Relaxed structures from a DFT study of a Si dangling bond (backed by three Si, a model of the Pb1 centre) near the interface of SiO2 on Si(001) under 1.5% biaxial tension

They can include metastable forms and reference structures, such as a clean host or a free molecule. Learned potentials proposed many of the starting structures, and made any amorphous part.

A periodic cell (H11O138Si266, net moment 1 μB), relaxed in HSE06:
415
Lattice="11.0519 11.0519 0 -11.0519 11.0519 0 0.5807 0.1501 29.684" pbc="T T T"
O -8.192 8.312 0.188
O 2.862 8.311 0.186
O -2.602 2.74 0.29
O -2.604 13.793 0.292
Si 1.704 7.209 0.627
Si 3.988 9.441 0.65
Si 1.702 18.261 0.628
Si -1.744 9.248 0.74
Si -7.067 9.442 0.653
Si -9.728 12.323 0.723
Si 1.324 12.323 0.721
Si -6.58 15.234 0.657
Si 4.471 15.233 0.658
Si -1.744 20.3 0.741
Si -3.456 7.498 0.789
Si -3.692 12.649 0.786
Si 7.361 12.647 0.783
Si -3.456 18.549 0.79
Si -1.483 3.813 0.87
Si -1.484 14.866 0.871
Si 2.887 5.509 1.863
Si -5.375 8.328 1.936
Si 5.678 8.328 1.936
Si 2.886 16.56 1.863
Si -2.602 5.594 1.978
Si 0.099 8.327 1.967
Si -8.186 11.061 1.989
Si 2.868 11.061 1.986
Si -2.602 16.646 1.981
Si 0.099 19.379 1.969
Si -2.619 11.008 2.079
Si 8.432 11.008 2.078
Si -5.292 13.861 2.056
Si 5.761 13.859 2.054
Si 0.066 2.641 2.163
Si 0.066 13.693 2.162
Si 1.521 4.141 3.294
Si -6.748 6.872 3.255
Si 4.304 6.872 3.255
Si -9.577 9.698 3.345
Si 1.476 9.699 3.342
Si 4.294 12.449 3.308
Si -6.758 12.45 3.309
Si 1.521 15.193 3.294
Si -3.972 4.224 3.384
Si -1.183 6.885 3.356
Si -4.094 9.711 3.379
Si 6.958 9.711 3.379
Si -3.973 15.276 3.386
Si -1.183 17.937 3.358
Si -1.264 12.334 3.49
Si 9.787 12.334 3.489
Si -8.149 8.273 4.613
Si 2.903 8.274 4.612
Si -2.628 2.774 4.715
Si 0.176 5.508 4.696
Si -5.405 5.55 4.697
Si -2.641 8.288 4.65
Si -5.426 11.09 4.723
Si 5.626 11.09 4.723
Si -8.148 13.827 4.657
Si -2.627 13.826 4.716
Si 2.905 13.827 4.656
Si -5.405 16.603 4.698
Si 0.176 16.559 4.697
Si -2.641 19.34 4.651
Si 0.145 11.008 4.783
Si 0.143 22.061 4.784
Si -1.22 4.134 6.036
Si -4.011 6.925 6.027
Si 1.549 6.907 6.012
Si -6.803 9.664 6.008
Si 4.248 9.664 6.008
Si -9.526 12.446 6.035
Si 1.528 12.445 6.034
Si 7.025 12.463 6.05
Si -6.778 15.206 6.023
Si -1.219 15.185 6.038
Si 4.275 15.206 6.022
Si -4.012 17.978 6.028
Si 1.549 17.958 6.013
Si -1.273 9.636 6.057
Si -4.026 12.462 6.051
Si -1.274 20.688 6.058
Si 0.143 2.757 7.393
Si -2.622 5.52 7.352
Si 2.908 5.535 7.383
Si -5.403 8.307 7.366
Si 0.137 8.262 7.361
Si 5.648 8.309 7.366
Si -8.165 11.048 7.365
Si 2.887 11.049 7.366
Si -2.639 11.059 7.381
Si 8.411 11.06 7.381
Si -5.4 13.838 7.378
Si 0.146 13.807 7.393
Si 5.652 13.838 7.379
Si -2.622 16.574 7.352
Si 2.909 16.585 7.383
Si 0.136 19.314 7.361
Si 1.527 4.142 8.72
Si -1.237 6.883 8.699
Si 4.285 6.924 8.731
Si -4.034 9.69 8.72
Si 1.497 9.666 8.702
Si 7.015 9.693 8.72
Si -6.784 12.444 8.688
Si -1.252 12.431 8.736
Si 4.267 12.446 8.689
Si 9.798 12.433 8.736
Si -4.001 15.207 8.712
Si 1.529 15.192 8.72
Si 7.052 15.206 8.713
Si -1.238 17.937 8.699
Si 4.287 17.973 8.731
Si 1.498 20.717 8.7
Si -2.635 8.269 10.011
Si 8.414 8.273 10.01
Si -5.424 11.093 10.047
Si 5.627 11.097 10.049
Si 0.138 16.56 10.049
Si 0.139 5.509 10.053
Si 5.683 5.536 10.06
Si 2.881 8.31 10.065
Si 0.134 11.036 10.065
Si -8.135 13.815 10.057
Si -2.64 13.825 10.078
Si 2.917 13.815 10.061
Si 8.412 13.825 10.083
Si 5.684 16.585 10.063
Si 2.882 19.36 10.063
Si 0.133 22.088 10.062
Si -1.234 4.149 11.417
Si 4.309 4.149 11.399
Si -3.985 6.912 11.403
Si 1.521 6.882 11.393
Si 7.062 6.918 11.401
Si -1.276 9.631 11.362
Si 9.773 9.637 11.359
Si -6.805 9.731 11.392
Si 4.244 9.737 11.395
Si -9.509 12.419 11.384
Si 1.539 12.422 11.389
Si -4.071 12.469 11.414
Si 6.977 12.473 11.42
Si -1.239 15.205 11.412
Si 4.31 15.199 11.405
Si 1.521 17.931 11.388
Si -2.711 10.999 12.65
Si 0.175 2.743 12.702
Si 2.951 5.53 12.736
Si 0.082 8.221 12.704
Si -5.4 8.338 12.66
Si 5.65 8.346 12.662
Si 8.342 11.006 12.654
Si 0.164 13.8 12.701
Si 2.947 16.581 12.738
Si 0.08 19.272 12.69
Si -2.608 5.533 12.781
Si -8.163 11.085 12.81
Si 2.888 11.089 12.816
Si -5.412 13.866 12.835
Si -2.612 16.589 12.775
Si 5.64 13.868 12.85
Si -1.304 12.38 13.884
Si 9.752 12.381 13.889
Si 1.586 4.112 14.05
Si 4.329 6.997 14.032
Si 1.457 9.589 13.999
Si 4.332 18.042 14.031
Si 1.456 20.633 13.986
Si -4.068 9.662 14.067
Si 6.979 9.673 14.071
Si 1.563 15.169 14.054
Si -1.241 6.889 14.169
Si -6.79 12.487 14.223
Si 4.249 12.495 14.238
Si -3.993 15.273 14.172
Si 7.071 15.269 14.187
Si -1.251 17.956 14.158
Si -0.02 10.929 15.219
Si 11.035 10.916 15.213
Si -2.553 13.762 15.319
Si 8.522 13.759 15.337
Si 0.227 5.455 15.405
Si -2.688 8.31 15.448
Si 2.859 8.285 15.367
Si 8.361 8.319 15.448
Si 0.211 16.535 15.402
Si 2.862 19.339 15.356
Si -5.23 5.838 15.473
Si 5.825 5.846 15.466
Si -5.379 11.059 15.481
Si 5.67 11.07 15.492
Si 3.081 3.03 15.585
Si 3.045 14.09 15.591
O 1.041 0.893 15.927
O 1.009 11.968 15.956
Si -0.819 14.768 16.517
Si -0.78 3.689 16.579
Si 4.266 4.711 16.684
Si 1.81 6.638 16.712
Si 4.108 9.748 16.695
Si -6.952 9.753 16.689
Si -1.544 9.899 16.687
Si 9.507 9.902 16.694
Si -3.666 12.212 16.7
Si 7.389 12.221 16.712
Si 4.248 15.76 16.681
Si 1.81 17.705 16.706
Si 0.826 2.043 17.045
O 2.341 2.639 17.047
Si -4.048 7.228 17.046
Si 7.019 7.216 17.048
Si 0.776 13.133 17.061
O 2.287 13.738 17.054
O 3.044 5.681 17.239
O -2.587 11.071 17.208
O 8.465 11.075 17.219
O 3.037 16.745 17.233
H -7.854 10.683 17.424
H 3.207 10.671 17.441
H -1.2 4.082 17.94
O -5.928 15.134 17.923
O 5.08 15.111 17.924
O 1.024 7.277 17.991
O -0.932 9.103 17.986
O -4.198 13.098 17.965
O 6.86 13.118 17.973
O 1.04 18.356 17.987
O -0.944 20.148 17.993
Si -5.562 8.658 18.176
Si 5.503 8.65 18.176
O 0.332 1.27 18.375
O 0.29 12.354 18.387
Si -4.618 14.511 18.632
Si 6.396 14.517 18.643
O -3.348 15.544 18.63
O -3.424 4.536 18.664
O -1.402 6.558 18.736
Si -0.324 7.784 18.72
O -1.368 17.584 18.724
Si -0.315 18.835 18.719
Si -2.972 6.098 18.909
Si -2.934 17.116 18.891
O -4.95 9.944 19.016
O 6.108 9.941 19.015
O -6.149 7.638 19.328
O 4.912 7.633 19.328
Si 0.087 1.237 19.965
Si 0.054 12.299 19.976
O -5.082 14.204 20.134
O 5.931 14.194 20.14
O 0.106 8.265 20.203
O 0.105 19.313 20.206
O -1.537 12.233 20.331
O 9.547 12.236 20.324
O 0.774 2.575 20.528
O -3.232 6.355 20.505
Si -5.257 10.531 20.5
Si 5.812 10.524 20.502
O -10.328 10.899 20.53
O 0.7 10.908 20.527
O -6.206 11.836 20.538
O -3.213 17.368 20.486
O 4.843 11.815 20.558
O 0.737 13.631 20.554
O 3.35 13.94 20.794
O -7.67 13.979 20.77
Si -6.359 7.79 20.932
Si 4.714 7.779 20.933
Si -6.19 13.395 20.983
Si 4.839 13.375 20.998
O 1.761 4.982 21.136
O -3.844 10.986 21.117
O 7.228 11 21.095
O 1.758 16.025 21.142
Si 0.042 9.567 21.164
Si 0.054 20.615 21.166
Si 1.925 3.358 21.342
O 3.189 7.339 21.256
O -6.018 9.338 21.311
O 5.075 9.321 21.321
O 3.172 18.386 21.251
Si -2.301 11.286 21.415
Si 8.77 11.296 21.405
Si 1.901 14.401 21.361
O -1.522 9.871 21.461
O 9.544 9.879 21.463
O -5.385 6.836 21.793
O 5.686 6.81 21.778
Si 2.449 6.135 22.049
Si -3.916 6.189 21.969
Si -3.894 17.223 21.955
Si 2.444 17.18 22.052
O -4.001 4.633 22.441
O -3.975 15.674 22.448
O 0.803 9.245 22.544
O -5.695 13.591 22.511
O 5.343 13.586 22.522
O 0.813 20.29 22.546
O -2.202 12.025 22.835
O 8.856 12.037 22.825
O 1.696 2.894 22.866
O 3.586 5.333 22.872
O 1.668 13.953 22.888
O 3.587 16.384 22.874
O 1.402 6.762 23.102
O -3.146 7.018 23.13
O 1.4 17.806 23.11
O -3.124 18.066 23.108
Si -4.741 14.576 23.373
Si 6.301 14.578 23.372
H 2.111 3.369 23.59
H 2.094 14.426 23.608
Si 0.716 8.105 23.684
Si 0.722 19.154 23.689
O -0.812 7.775 24.017
O -0.807 18.832 24.026
O -3.737 13.63 24.219
O 7.318 13.638 24.209
Si -2.832 12.286 24.285
Si 8.222 12.292 24.276
Si 4.023 5.183 24.406
O -5.656 15.399 24.425
O 5.391 15.396 24.432
Si 4.019 16.235 24.409
Si -2.275 7.312 24.464
Si -2.272 18.365 24.454
O -3.702 10.968 24.713
O 7.35 10.972 24.701
O 1.436 8.622 25.022
O 1.446 19.672 25.024
O 2.8 4.332 25.064
O 4.214 6.641 25.057
O 2.795 15.387 25.067
O 4.212 17.693 25.06
O -2.156 5.922 25.304
O -1.576 12.562 25.269
O 9.475 12.565 25.264
O -2.159 16.976 25.299
O -2.899 8.517 25.375
O 8.144 8.517 25.358
O -5.423 8.894 25.476
O 5.625 8.9 25.471
H -8.141 10.632 25.497
H 2.905 10.632 25.49
Si -4.002 9.679 25.668
Si 7.047 9.684 25.657
O 0.822 2.745 25.889
O 0.821 13.799 25.895
Si 4.704 7.734 26.148
Si -8.804 9.487 26.131
Si 2.242 9.489 26.126
Si -6.346 7.731 26.152
Si 2.1 3.631 26.343
Si 2.099 14.684 26.347
Si -0.674 2.276 26.361
Si -0.675 13.329 26.365
O -1.463 3.663 26.721
Si -1.89 5.237 26.747
O -7.658 8.484 26.749
O 3.389 8.485 26.742
O -1.466 14.717 26.719
Si -1.892 16.292 26.743
O -7.82 13.753 27.022
O 3.232 13.754 27.023
O -5.588 15.221 27.146
O 5.467 15.218 27.149
O -5.496 6.864 27.246
O 5.554 6.869 27.244
O 1.205 10.071 27.239
O -4.024 10.326 27.164
O 7.029 10.33 27.154
O 1.207 21.12 27.241
O 1.667 4.815 27.338
O 1.667 15.868 27.344
O -0.676 17.129 27.448
O -0.434 1.163 27.532
O -0.676 6.076 27.453
O -0.436 12.219 27.538
O -5.603 12.51 27.488
O 5.446 12.508 27.489
O -3.278 5.378 27.565
O -3.28 16.434 27.561
Si -6.373 13.915 27.723
Si 4.679 13.914 27.725
Si -4.87 16.529 27.811
Si 6.184 16.525 27.814
Si 0.229 10.9 28.239
Si 11.282 10.899 28.238
Si -4.802 11.289 28.214
Si 6.253 11.287 28.21
Si 0.622 5.578 28.298
Si 0.619 16.633 28.298
O -0.887 9.883 28.854
O 10.166 9.883 28.854
O 1.447 6.775 29.01
H -3.163 7.394 29.043
O 5.212 10.346 29.025
O -5.846 10.352 29.029
O 1.443 17.83 29.011
H -3.162 18.444 29.044
O -3.723 12.004 29.178
O 7.332 12.002 29.174
O -6.568 14.246 29.297
O 4.482 14.244 29.299
H 2.479 2.338 29.421
O 0.055 4.505 29.352
H 2.476 13.389 29.418
O 0.05 15.561 29.352
O 5.909 16.448 29.416
O -5.144 16.45 29.413
O -10.013 11.375 29.55
O 1.039 11.372 29.552

A periodic cell (H11O138Si266, charge -1), relaxed in HSE06:
415
Lattice="11.0519 11.0519 0 -11.0519 11.0519 0 0.5807 0.1501 29.684" pbc="T T T"
O -8.189 8.311 0.187
O 2.862 8.312 0.185
O -2.603 2.741 0.289
O -2.601 13.792 0.29
Si 1.703 7.209 0.628
Si 1.705 18.26 0.63
Si -1.743 9.249 0.741
Si -7.065 9.442 0.652
Si 3.987 9.441 0.651
Si -9.727 12.323 0.72
Si 1.324 12.324 0.722
Si -6.579 15.236 0.657
Si 4.472 15.235 0.657
Si -1.742 20.3 0.741
Si -3.454 7.498 0.791
Si -3.691 12.648 0.785
Si 7.36 12.648 0.784
Si -3.454 18.549 0.79
Si -1.484 3.813 0.872
Si -1.482 14.864 0.873
Si 2.888 5.509 1.863
Si -5.373 8.328 1.937
Si 5.678 8.328 1.935
Si 2.888 16.561 1.865
Si -2.601 5.595 1.982
Si 0.101 8.327 1.969
Si -8.185 11.062 1.987
Si 2.867 11.061 1.986
Si -2.6 16.647 1.981
Si 0.101 19.379 1.97
Si -2.618 11.009 2.079
Si 8.433 11.008 2.078
Si -5.29 13.861 2.054
Si 5.761 13.861 2.055
Si 0.067 2.64 2.161
Si 0.067 13.692 2.165
Si 1.523 4.141 3.293
Si -6.746 6.873 3.257
Si 4.306 6.873 3.256
Si -9.575 9.699 3.346
Si 1.477 9.698 3.345
Si 4.295 12.45 3.308
Si -6.757 12.451 3.308
Si 1.523 15.193 3.296
Si -3.971 4.224 3.387
Si -1.181 6.885 3.358
Si -4.092 9.711 3.38
Si 6.959 9.711 3.379
Si -3.971 15.276 3.387
Si -1.181 17.938 3.359
Si -1.264 12.333 3.492
Si 9.788 12.333 3.489
Si -8.147 8.273 4.615
Si 2.906 8.273 4.614
Si -2.625 2.773 4.716
Si -5.403 5.55 4.7
Si 0.18 5.507 4.696
Si -2.638 8.288 4.653
Si -5.424 11.091 4.724
Si 5.628 11.09 4.724
Si -8.147 13.828 4.657
Si -2.626 13.827 4.718
Si 2.906 13.826 4.658
Si -5.403 16.603 4.699
Si 0.178 16.56 4.699
Si -2.64 19.341 4.653
Si 0.146 11.008 4.786
Si 0.145 22.061 4.785
Si -1.214 4.132 6.037
Si -4.008 6.925 6.029
Si 1.552 6.906 6.014
Si -6.801 9.665 6.01
Si 4.251 9.664 6.01
Si -9.524 12.447 6.036
Si 1.529 12.445 6.038
Si -6.776 15.207 6.025
Si -1.217 15.186 6.041
Si 4.277 15.205 6.026
Si -4.01 17.978 6.03
Si 1.551 17.958 6.016
Si -1.271 9.636 6.06
Si -4.024 12.463 6.053
Si 7.028 12.462 6.052
Si -1.272 20.689 6.06
Si -2.616 5.519 7.35
Si 0.147 2.757 7.398
Si 2.911 5.536 7.386
Si -5.4 8.308 7.368
Si 0.14 8.262 7.364
Si 5.651 8.309 7.37
Si -8.164 11.049 7.366
Si 2.89 11.048 7.369
Si -2.637 11.06 7.385
Si 8.413 11.059 7.385
Si -5.398 13.839 7.38
Si 0.147 13.808 7.397
Si 5.655 13.837 7.381
Si -2.62 16.574 7.355
Si 2.91 16.585 7.386
Si 0.137 19.314 7.364
Si 1.532 4.143 8.726
Si -1.234 6.883 8.7
Si 4.29 6.923 8.737
Si -4.032 9.691 8.723
Si 1.5 9.666 8.705
Si 7.019 9.691 8.727
Si -6.783 12.445 8.689
Si -1.251 12.433 8.741
Si 4.269 12.445 8.693
Si 9.801 12.431 8.741
Si -3.999 15.207 8.716
Si 1.53 15.192 8.725
Si 7.058 15.207 8.711
Si -1.235 17.936 8.704
Si 4.29 17.974 8.733
Si 1.501 20.717 8.702
Si -2.631 8.27 10.011
Si 8.417 8.27 10.018
Si -5.423 11.095 10.048
Si 0.143 5.513 10.058
Si 2.885 8.312 10.07
Si 0.137 11.037 10.068
Si 5.628 11.095 10.054
Si -8.128 13.817 10.064
Si -2.638 13.827 10.085
Si 2.92 13.814 10.064
Si 8.413 13.824 10.085
Si -5.363 16.588 10.068
Si 0.138 16.56 10.056
Si 5.692 16.585 10.058
Si 2.883 19.359 10.065
Si 0.135 22.085 10.067
Si -1.235 4.153 11.418
Si -3.986 6.916 11.401
Si 1.524 6.887 11.401
Si 7.072 6.91 11.414
Si -1.276 9.634 11.363
Si 9.781 9.628 11.369
Si -6.803 9.732 11.393
Si 4.247 9.736 11.404
Si -9.506 12.419 11.384
Si 1.538 12.426 11.393
Si -4.071 12.469 11.416
Si 6.979 12.472 11.425
Si -6.73 15.197 11.411
Si -1.237 15.203 11.422
Si 4.318 15.203 11.399
Si 1.526 17.93 11.392
Si -2.708 11.005 12.649
Si 0.175 2.745 12.698
Si 2.958 5.532 12.739
Si 0.086 8.232 12.71
Si -5.399 8.341 12.664
Si 5.656 8.341 12.668
Si 8.344 11.001 12.655
Si 0.164 13.797 12.709
Si 2.953 16.574 12.731
Si 0.081 19.257 12.706
Si -2.609 5.539 12.781
Si -8.16 11.086 12.812
Si 2.888 11.093 12.819
Si -2.605 16.585 12.798
Si -5.39 13.871 12.854
Si 5.637 13.868 12.852
Si -1.331 12.401 13.888
Si 9.754 12.381 13.885
Si 1.584 4.115 14.046
Si 4.34 6.99 14.043
Si 1.452 9.606 14.012
Si 1.559 15.185 14.043
Si 4.327 18.043 14.025
Si 1.461 20.631 13.984
Si -4.069 9.674 14.064
Si 6.99 9.664 14.079
Si -1.244 6.899 14.168
Si -6.784 12.487 14.222
Si 4.24 12.503 14.245
Si -3.949 15.243 14.21
Si 7.067 15.275 14.184
Si -1.216 17.919 14.189
Si 11.036 10.914 15.207
Si -0.024 10.969 15.217
Si 8.519 13.761 15.328
Si 0.223 5.461 15.398
Si -2.683 8.33 15.448
Si 2.863 8.29 15.361
Si 8.377 8.302 15.449
Si -2.437 13.812 15.39
Si 0.18 16.428 15.443
Si 2.851 19.326 15.358
Si -5.239 5.839 15.473
Si 5.841 5.829 15.473
Si -5.364 11.076 15.489
Si 5.67 11.068 15.483
Si 3.079 3.031 15.577
Si 3.014 14.096 15.591
O 1.037 0.89 15.931
O 0.979 12.047 15.916
Si -0.784 3.692 16.569
Si 4.258 4.713 16.682
Si 1.806 6.647 16.702
Si 4.11 9.749 16.694
Si -6.95 9.752 16.673
Si -1.54 9.928 16.691
Si 9.507 9.903 16.689
Si 7.386 12.222 16.702
Si -3.638 12.258 16.691
Si 4.231 15.759 16.676
Si 1.773 17.673 16.683
Si -0.932 14.902 16.854
Si 0.823 2.047 17.04
O 2.337 2.644 17.039
Si -4.05 7.237 17.037
Si 0.693 13.22 17.032
O 2.245 13.774 17.042
Si 7.028 7.21 17.052
O 3.035 5.688 17.229
O -2.6 11.078 17.217
O 8.464 11.08 17.208
O 3.037 16.758 17.228
H -7.852 10.679 17.415
H 3.206 10.676 17.434
H -1.204 4.084 17.93
O -5.981 15.118 17.938
O 5.073 15.115 17.922
O 1.019 7.286 17.983
O -0.939 9.111 17.987
O -4.213 13.117 17.965
O 6.857 13.122 17.963
O 1.023 18.356 17.969
O -0.93 20.181 17.999
Si 5.508 8.646 18.17
Si -5.569 8.661 18.169
O 0.303 12.32 18.346
O 0.334 1.285 18.38
Si 6.392 14.522 18.631
O -3.428 4.54 18.654
O -1.404 6.559 18.725
Si -0.33 7.791 18.711
Si -4.665 14.509 18.651
O -3.448 15.581 18.724
Si -0.309 18.858 18.721
O -1.389 17.646 18.784
Si -2.975 6.103 18.895
Si -2.94 17.127 18.913
O -4.968 9.946 19.022
O 6.109 9.938 19.015
O -6.146 7.634 19.325
O 4.907 7.635 19.327
Si 0.053 12.294 19.924
Si 0.067 1.254 19.964
O -5.144 14.167 20.144
O 5.936 14.196 20.134
O 0.096 8.261 20.201
O 0.151 19.348 20.198
O -1.537 12.234 20.31
O 9.525 12.231 20.31
O 0.72 2.605 20.537
O -3.226 6.352 20.498
Si -5.264 10.521 20.509
Si 5.805 10.523 20.498
O 0.692 10.906 20.508
O 0.742 13.619 20.524
O -3.222 17.414 20.51
O -10.33 10.936 20.553
O -6.245 11.802 20.581
O 4.844 11.819 20.55
O -7.722 13.94 20.81
O 3.353 13.948 20.788
Si -6.353 7.775 20.927
Si 4.703 7.784 20.929
Si -6.235 13.365 21.006
Si 4.84 13.38 20.987
O 1.752 4.991 21.129
Si 0.033 9.572 21.148
O -3.851 11.002 21.109
O 7.219 10.986 21.108
O 1.751 16.022 21.13
O 3.174 18.381 21.248
Si 0.065 20.635 21.167
O 3.176 7.345 21.251
O -5.996 9.313 21.328
O 5.058 9.327 21.319
Si 1.892 14.395 21.335
Si 1.881 3.368 21.354
Si -2.303 11.296 21.393
Si 8.763 11.29 21.399
O -1.532 9.876 21.452
O 9.549 9.879 21.459
O -5.388 6.806 21.785
O 5.662 6.817 21.791
Si 2.439 6.141 22.043
Si -3.912 6.179 21.958
Si -3.915 17.231 21.96
Si 2.435 17.176 22.038
O -3.985 4.625 22.439
O -4.001 15.675 22.437
O 0.791 9.253 22.535
O -5.727 13.584 22.531
O 5.345 13.587 22.513
O 0.813 20.306 22.556
O -2.205 12.032 22.82
O 8.855 12.035 22.82
O 1.622 2.934 22.884
O 3.571 5.334 22.87
O 1.654 13.952 22.866
O 3.573 16.381 22.87
O 1.394 6.769 23.1
O -3.148 7.015 23.123
O 1.389 17.808 23.093
O -3.159 18.061 23.135
Si -4.758 14.575 23.366
Si 6.303 14.576 23.363
H 2.064 3.395 23.6
H 2.087 14.426 23.58
Si 0.71 8.115 23.674
Si 0.711 19.152 23.679
O -0.816 7.782 24.019
O -0.821 18.832 24.005
O -3.744 13.634 24.208
O 7.313 13.632 24.208
Si -2.835 12.292 24.268
Si 8.222 12.29 24.269
Si 4.016 5.187 24.4
O -5.664 15.403 24.426
O 5.392 15.399 24.42
Si 4.018 16.234 24.399
Si -2.279 7.314 24.455
Si -2.28 18.364 24.457
O -3.702 10.971 24.705
O 7.356 10.969 24.702
O 1.434 8.634 25.011
O 1.427 19.651 25.028
O 2.795 4.339 25.067
O 4.209 6.645 25.052
O 2.799 15.386 25.067
O 4.213 17.693 25.052
O -2.157 5.925 25.3
O -1.581 12.57 25.258
O 9.476 12.567 25.257
O -2.149 16.978 25.304
O -2.908 8.517 25.368
O 8.149 8.516 25.372
O -5.428 8.9 25.472
O 5.627 8.901 25.471
H -8.159 10.618 25.473
H 2.906 10.639 25.491
Si -4.006 9.684 25.659
Si 7.05 9.683 25.659
O 0.822 2.746 25.894
O 0.82 13.798 25.892
Si -6.349 7.731 26.143
Si 4.702 7.735 26.143
Si -8.817 9.477 26.12
Si 2.24 9.492 26.12
Si 2.099 3.633 26.344
Si 2.098 14.684 26.342
Si -0.676 2.276 26.357
Si -0.679 13.329 26.357
O -1.465 3.664 26.717
Si -1.892 5.239 26.742
O -7.663 8.482 26.74
O 3.387 8.488 26.736
O -1.465 14.717 26.722
Si -1.89 16.292 26.747
O -7.819 13.755 27.021
O 3.229 13.753 27.023
O -5.585 15.22 27.145
O 5.464 15.219 27.144
O -5.499 6.866 27.24
O 5.55 6.867 27.24
O 1.204 10.071 27.236
O -4.025 10.329 27.157
O 7.028 10.333 27.155
O 1.204 21.119 27.235
O 1.666 4.814 27.344
O 1.664 15.867 27.339
O -0.439 1.161 27.528
O -0.677 6.076 27.45
O -0.441 12.214 27.527
O -5.605 12.509 27.489
O 5.445 12.509 27.488
O -0.677 17.128 27.458
O -3.28 5.379 27.559
O -3.281 16.435 27.56
Si -6.372 13.916 27.723
Si 4.677 13.915 27.722
Si -4.871 16.529 27.809
Si 6.181 16.527 27.808
Si 0.228 10.901 28.235
Si 11.281 10.898 28.234
Si -4.8 11.288 28.212
Si 6.251 11.289 28.21
Si 0.619 5.58 28.299
Si 0.622 16.63 28.301
O -0.885 9.883 28.853
O 10.167 9.883 28.853
O 1.444 6.777 29.01
H -3.16 7.392 29.044
O -5.842 10.35 29.027
O 5.21 10.348 29.025
O 1.448 17.827 29.011
H -3.16 18.446 29.043
O -3.72 12.004 29.175
O 7.33 12.006 29.174
O -6.568 14.247 29.296
O 4.483 14.246 29.296
H 2.48 2.339 29.419
O 0.051 4.507 29.352
H 2.479 13.393 29.422
O 0.057 15.556 29.354
O -5.145 16.452 29.41
O 5.908 16.45 29.41
O -10.011 11.377 29.542
O 1.039 11.38 29.544
